Relaxed surfaces of TaSePo3Cu3 (R3m)

Miller indices refer to the conventional cell with roughly a = 8.4 Å, c = 10.5 Å. A slab's termination, or an adsorbate's site, needn't be the most stable one. Unless it was free, the lattice is the bulk crystal's, which may come from another functional.

A (10-11) slab (18 Cu, 18 Po, 6 Se and 6 Ta atoms), relaxed in r2SCAN with the first 26 atoms held:
48
Lattice="8.4149 0 0 0 8.5446 0 0 0 32.8846" pbc="T T F"
Se 0 2.013 11.879
Se 4.207 6.285 11.879
Po 4.207 2.061 12.111
Po 0 6.334 12.111
Cu 0 0.131 13.445
Cu 4.207 4.403 13.445
Po 2.244 0.128 14.908
Po 6.17 0.128 14.908
Po 1.963 4.4 14.908
Po 6.452 4.4 14.908
Ta 0 0.128 16.483
Cu 2.042 2.271 16.531
Cu 6.373 2.271 16.531
Ta 4.207 4.4 16.483
Cu 2.166 6.543 16.531
Cu 6.249 6.543 16.531
Se 0 2.141 17.874
Se 4.207 6.414 17.874
Po 4.207 2.19 18.105
Po 0 6.462 18.105
Cu 0 0.26 19.44
Cu 4.207 4.532 19.44
Po 2.244 0.257 20.902
Po 6.17 0.257 20.902
Po 1.963 4.529 20.902
Po 6.452 4.529 20.902
Cu 4.207 4.168 7.881
Po 2.178 0.009 8.858
Po 6.236 0.009 8.858
Po 1.896 4.284 8.94
Po 6.519 4.284 8.94
Ta 0 0 10.467
Cu 2.05 2.103 10.524
Cu 6.365 2.103 10.524
Ta 4.207 4.271 10.52
Cu 2.179 6.48 10.533
Cu 6.236 6.48 10.533
Ta 0 0.259 22.437
Cu 2.118 2.398 22.537
Cu 6.297 2.398 22.537
Ta 4.207 4.545 22.506
Cu 2.17 6.685 22.53
Cu 6.245 6.685 22.53
Se 0 2.36 23.78
Se 4.207 6.561 23.822
Po 4.207 2.413 24.201
Po 0 6.561 24.156
Cu 0 0.414 25.037

A (11-20) slab (9 Cu, 9 Po, 3 Se and 3 Ta atoms), relaxed in r2SCAN:
24
Lattice="5.9962 0 0 0.1834 8.5426 0 0 0 27.8037" pbc="T T F"
Po 4.443 0.198 7.44
Cu 5.987 2.091 8.143
Po 1.7 6.318 9.557
Ta 0.011 0.014 9.737
Cu 2.978 0.05 9.686
Se 1.519 2.008 9.884
Po 4.514 4.302 11.642
Cu 6.027 2.1 11.802
Cu 0.25 6.384 11.813
Po 4.591 8.501 11.959
Po 1.665 2.015 13.902
Cu 3.064 4.33 13.902
Ta 6.079 4.26 13.902
Se 1.531 6.228 13.902
Po 4.591 8.501 15.844
Cu 6.027 2.1 16.001
Cu 0.25 6.384 15.991
Po 4.514 4.302 16.162
Se 1.519 2.008 17.92
Ta 0.011 0.014 18.067
Cu 2.978 0.05 18.118
Po 1.7 6.318 18.247
Cu 5.987 2.091 19.661
Po 4.443 0.198 20.364

A (10-11) slab (9 Cu, 9 Po, 3 Se and 3 Ta atoms), relaxed in r2SCAN with the first 11 atoms held:
24
Lattice="5.9962 0 0 -0.0917 5.9955 0 0 0 31.5503" pbc="T T F"
Se 4.562 1.412 11.879
Po 1.484 4.444 12.111
Cu 5.903 0.092 13.445
Po 1.484 1.689 14.908
Po 4.238 4.486 14.908
Cu 2.946 0.138 16.531
Ta 5.905 0.09 16.483
Cu 5.811 3.048 16.531
Se 4.471 1.503 17.874
Po 1.392 4.535 18.105
Cu 5.811 0.182 19.44
Cu -0.041 5.945 7.861
Po 1.615 1.668 8.879
Po 4.262 4.355 8.879
Ta 0 0 10.505
Cu 3.026 0.064 10.523
Cu 5.887 2.969 10.523
Po 1.422 1.768 20.871
Po 4.159 4.547 20.871
Ta 5.826 0.168 22.45
Cu 2.849 0.19 22.525
Cu 5.758 3.144 22.525
Se 4.407 1.565 23.784
Po 1.243 4.681 24.149

A (0001) slab (9 Cu, 9 Po, 3 Se and 3 Ta atoms), relaxed in r2SCAN with the first 8 atoms held:
24
Lattice="8.4149 0 0 -4.2075 7.2875 0 0 0 23.6536" pbc="T T F"
Cu -2.042 3.68 10.964
Cu 2.042 3.68 10.964
Cu 0 7.216 10.964
Se 0 4.858 11.622
Po 1.963 1.133 11.794
Po 6.452 1.133 11.794
Po 4.207 5.021 11.794
Ta 4.207 2.429 12.689
Se 0 0 7.643
Cu 0 2.236 8.192
Cu -2.271 6.17 8.192
Cu 2.271 6.17 8.192
Po 4.207 0.188 8.284
Po 2.266 3.55 8.284
Po 6.149 3.55 8.284
Ta 0 4.858 9.17
Ta 0 0 14.51
Cu 2.259 1.304 14.464
Cu 6.156 1.304 14.464
Cu 4.207 4.679 14.464
Se 4.207 2.429 15.152
Po 0 2.465 15.606
Po -2.072 6.055 15.606
Po 2.072 6.055 15.606

A (10-14) slab (15 Cu, 15 Po, 5 Se and 5 Ta atoms), relaxed in r2SCAN with the first 16 atoms held:
40
Lattice="8.4149 0 0 0 10.3327 0 0 0 26.137" pbc="T T F"
Se 0 4.418 11.034
Cu 0 1.978 11.218
Ta 4.207 7.066 11.211
Po 4.207 4.324 11.251
Po 2.244 1.127 12.407
Po 6.17 1.127 12.407
Cu 2.166 8.783 12.494
Cu 6.249 8.783 12.494
Se 4.207 7.898 13.513
Ta 0 0.213 13.69
Cu 4.207 5.457 13.696
Po 0 7.804 13.73
Po 1.963 4.606 14.886
Po 6.452 4.606 14.886
Cu 2.042 1.93 14.972
Cu 6.373 1.93 14.972
Po 2.185 4.55 7.411
Po 6.23 4.55 7.411
Se 4.207 0.833 8.225
Cu 2.275 2.088 8.27
Cu 6.14 2.088 8.27
Ta 0 3.604 8.714
Po 0 0.829 8.778
Cu 4.207 9.203 9.397
Po 1.956 7.987 9.941
Po 6.458 7.987 9.941
Cu 2.049 5.289 9.98
Cu 6.365 5.289 9.98
Se 0 1.079 15.997
Po 4.207 0.791 16.103
Ta 4.207 3.613 16.108
Cu 0 9.034 16.148
Ta 0 6.561 17.037
Cu 2.262 5.288 17.46
Cu 6.153 5.288 17.46
Po 2.133 8.073 17.705
Po 6.281 8.073 17.705
Cu 4.207 2.125 18.264
Se 4.207 4.436 18.492
Po 0 4.543 18.865
